Relaxed point defects in Zr3Ti6SbO20 (P2)

Each is one defect in a periodic cell, named by the atoms that it adds and removes. Nearby atoms may have rearranged, and its site needn't be the most stable one. Unless it was free, the lattice is the bulk crystal's, which may come from another functional.

One Ti vacancy (O160Sb8Ti47Zr24), relaxed in r2SCAN:
239
Lattice="0 -10.7121 0 0.3563 16.0682 10.0447 -24.0122 0 -0.0006" pbc="T T T"
Zr -23.96 -9.443 0.026
Ti -14.519 -4.325 0.031
Zr -23.968 -4.091 0.01
Sb -11.974 -1.717 0.038
Zr -7.098 -6.765 0.231
Zr -7.074 -1.454 0.231
O -20.61 -8.688 0.416
Ti -2.368 -7.028 0.427
O -20.297 -6 0.406
O -20.594 -3.321 0.424
Ti -2.353 -1.679 0.43
O -20.279 -0.649 0.422
Ti -4.673 -9.718 0.493
Ti -4.683 -4.367 0.49
O -15.766 -8.282 0.712
O -10.798 -3.215 0.701
O -15.667 -3.039 0.66
O -10.882 -8.651 0.822
O -10.675 -5.946 0.832
O -10.597 -0.598 0.849
O -1.106 -5.826 0.988
O -18.188 -4.851 1.037
O -1.1 -0.471 0.991
O -18.098 0.453 0.966
O -5.931 -8.479 1.102
O -22.743 -7.633 1.086
O -15.753 -5.593 1.146
O -5.947 -3.14 1.116
O -22.74 -2.269 1.09
O -15.647 -0.339 1.255
O -1.216 -8.434 1.411
O -18.074 -7.525 1.427
O -8.419 -4.948 1.394
O -1.215 -3.08 1.409
O -17.947 -2.122 1.42
O -13.575 -4.761 1.547
O -8.418 0.449 1.454
O -5.864 -5.711 1.619
O -22.794 -4.857 1.573
O -5.871 -0.353 1.608
O -22.788 0.496 1.581
O -13 -7.416 1.7
O -13.026 -2.089 1.664
O -8.18 -7.529 1.849
O -8.241 -2.177 1.842
O -13.141 0.523 1.868
Ti -19.23 -6.277 2.06
O -3.645 -4.656 2.12
Ti -21.51 -3.623 2.128
O -3.343 -1.977 2.117
Ti -19.168 -0.923 2.07
O -3.662 0.702 2.14
Ti -21.501 1.725 2.137
O -3.337 3.378 2.115
Zr -16.637 1.514 2.166
Zr -16.777 -3.814 2.263
Ti -14.361 -0.807 2.449
Zr -23.874 -6.571 2.535
Ti -14.472 -6.277 2.492
Ti -9.424 -6.303 2.509
Sb -12.003 -3.825 2.542
Zr -23.87 -1.213 2.549
Ti -9.476 -0.989 2.485
Sb -11.897 1.754 2.551
Zr -7.001 1.466 2.722
Zr -6.998 -3.933 2.754
Ti -2.277 -3.649 2.929
O -20.492 -1.949 2.929
O -20.157 0.735 2.928
Ti -2.281 1.714 2.933
O -20.534 3.403 2.934
O -20.209 -4.625 2.967
Ti -4.6 -0.963 2.996
Ti -4.592 4.395 3.011
O -15.533 -2.185 3.224
O -15.584 3.178 3.24
O -10.712 3.231 3.204
O -10.75 -2.053 3.415
O -10.512 0.622 3.364
O -1.01 -4.845 3.497
O -18.009 -0.43 3.538
O -1.017 0.507 3.496
O -18.07 4.923 3.533
O -10.299 -4.891 3.572
O -22.645 -3.02 3.599
O -5.841 -2.212 3.608
O -22.649 2.324 3.605
O -5.822 3.145 3.632
O -15.611 5.772 3.647
O -15.372 0.423 3.668
O -17.87 -3.146 3.931
O -1.12 -2.242 3.922
O -8.318 -0.422 3.927
O -17.826 2.2 3.931
O -1.12 3.108 3.922
O -13.387 4.922 3.924
O -8.121 4.935 3.918
O -22.691 -0.436 4.089
O -5.784 0.369 4.123
O -22.704 4.913 4.091
O -5.698 5.764 4.112
O -12.93 2.107 4.217
O -13.16 -0.592 4.299
O -8.148 2.188 4.349
O -12.97 -3.245 4.355
O -8.08 -3.162 4.37
Ti -19.034 1.013 4.549
Ti -21.38 -1.657 4.639
O -3.573 -0.682 4.641
O -3.247 1.996 4.629
Ti -21.41 3.683 4.643
O -3.532 4.68 4.636
Ti -19.084 6.345 4.571
O -3.229 7.362 4.628
Zr -16.631 -1.451 4.793
Zr -16.703 3.924 4.826
Ti -9.385 0.993 4.949
Zr -23.79 1.259 5.045
Ti -14.372 6.28 5.048
Ti -9.267 6.269 5.03
Zr -23.782 6.622 5.044
Sb -11.828 -1.746 5.05
Ti -14.222 0.968 5.123
Sb -11.877 3.857 5.071
Zr -6.912 -1.438 5.219
Zr -6.862 3.925 5.286
Ti -2.188 -1.681 5.442
O -20.386 2.022 5.439
Ti -2.174 3.677 5.444
O -20.393 7.378 5.444
O -20.085 -0.653 5.463
Ti -4.502 0.972 5.506
O -20.096 4.701 5.468
Ti -4.476 6.345 5.525
O -15.474 2.157 5.744
O -15.527 7.527 5.734
O -10.438 -0.626 5.855
O -10.665 2.06 5.885
O -10.7 7.41 5.906
O -0.931 -0.471 6.004
O -17.866 0.433 6.011
O -10.135 4.787 6.016
O -0.917 4.883 6.011
O -17.859 5.745 5.993
O -15.276 -0.437 6.148
O -5.739 2.208 6.136
O -22.552 3.077 6.111
O -15.237 4.902 6.083
O -5.727 7.585 6.145
O -22.547 8.438 6.106
O -8.217 0.41 6.408
O -1.028 2.275 6.437
O -1.022 7.647 6.44
O -17.782 8.548 6.433
O -17.773 3.173 6.467
O -7.997 5.741 6.472
O -22.615 0.489 6.597
O -5.576 4.964 6.614
O -22.608 5.852 6.598
O -5.689 10.346 6.635
O -13.037 5.916 6.7
O -13.065 0.58 6.754
O -12.875 3.223 6.816
O -12.786 8.64 6.773
O -7.985 3.138 6.886
O -8.057 8.526 6.85
Ti -21.311 1.712 7.126
O -3.144 3.371 7.141
Ti -19.028 4.4 7.086
Ti -21.321 7.089 7.137
O -3.162 8.736 7.138
Ti -18.979 9.765 7.08
O -3.44 6.055 7.169
O -3.479 11.407 7.154
Zr -16.618 1.48 7.371
Zr -16.611 6.782 7.393
Ti -9.252 9.764 7.445
Sb -11.731 1.764 7.528
Ti -9.192 4.382 7.515
Zr -23.692 4.135 7.564
Sb -11.719 7.052 7.592
Zr -23.703 9.489 7.551
Ti -14.196 9.716 7.636
Zr -6.824 12.142 7.746
Ti -14.155 4.523 7.792
Zr -6.775 6.814 7.778
O -20.009 6.064 7.945
O -20.311 3.384 7.96
Ti -4.39 4.377 8.04
Ti -2.088 7.072 7.961
O -20.31 8.75 7.954
Ti -4.418 9.752 8.023
O -20.008 11.435 7.956
Ti -2.105 12.421 7.952
O -15.405 8.501 8.188
O -15.347 3.154 8.256
O -10.356 11.343 8.339
O -10.599 3.302 8.364
O -10.27 5.99 8.38
O -10.557 8.677 8.369
O -17.852 4.993 8.512
O -0.829 5.865 8.525
O -17.802 10.391 8.5
O -0.845 11.217 8.518
O -15.378 5.668 8.614
O -22.471 7.687 8.612
O -15.258 11.081 8.634
O -22.464 13.043 8.616
O -5.656 3.144 8.651
O -5.669 8.522 8.656
O -17.741 7.587 8.941
O -8.124 10.316 8.908
O -8.077 4.974 9.014
O -0.942 8.471 8.953
O -17.689 12.97 8.976
O -0.939 13.816 8.951
O -22.52 4.916 9.112
O -5.561 5.737 9.136
O -22.534 10.271 9.105
O -5.595 11.093 9.149
O -12.903 4.71 9.183
O -12.657 7.46 9.207
O -13.048 10.102 9.249
O -12.686 12.748 9.258
O -7.955 7.568 9.383
O -7.949 12.896 9.366
Ti -18.96 6.352 9.603
Ti -21.237 9.046 9.646
Ti -18.923 11.736 9.592
O -3.082 12.721 9.643
O -3.072 7.368 9.651
O -3.391 10.043 9.668
Ti -21.235 14.394 9.668
O -3.373 15.399 9.685
Zr -16.452 14.752 9.828
Zr -16.508 9.21 9.894
Ti -9.145 6.334 10.011
Sb -11.673 8.951 10.032
Ti -9.21 11.694 9.97
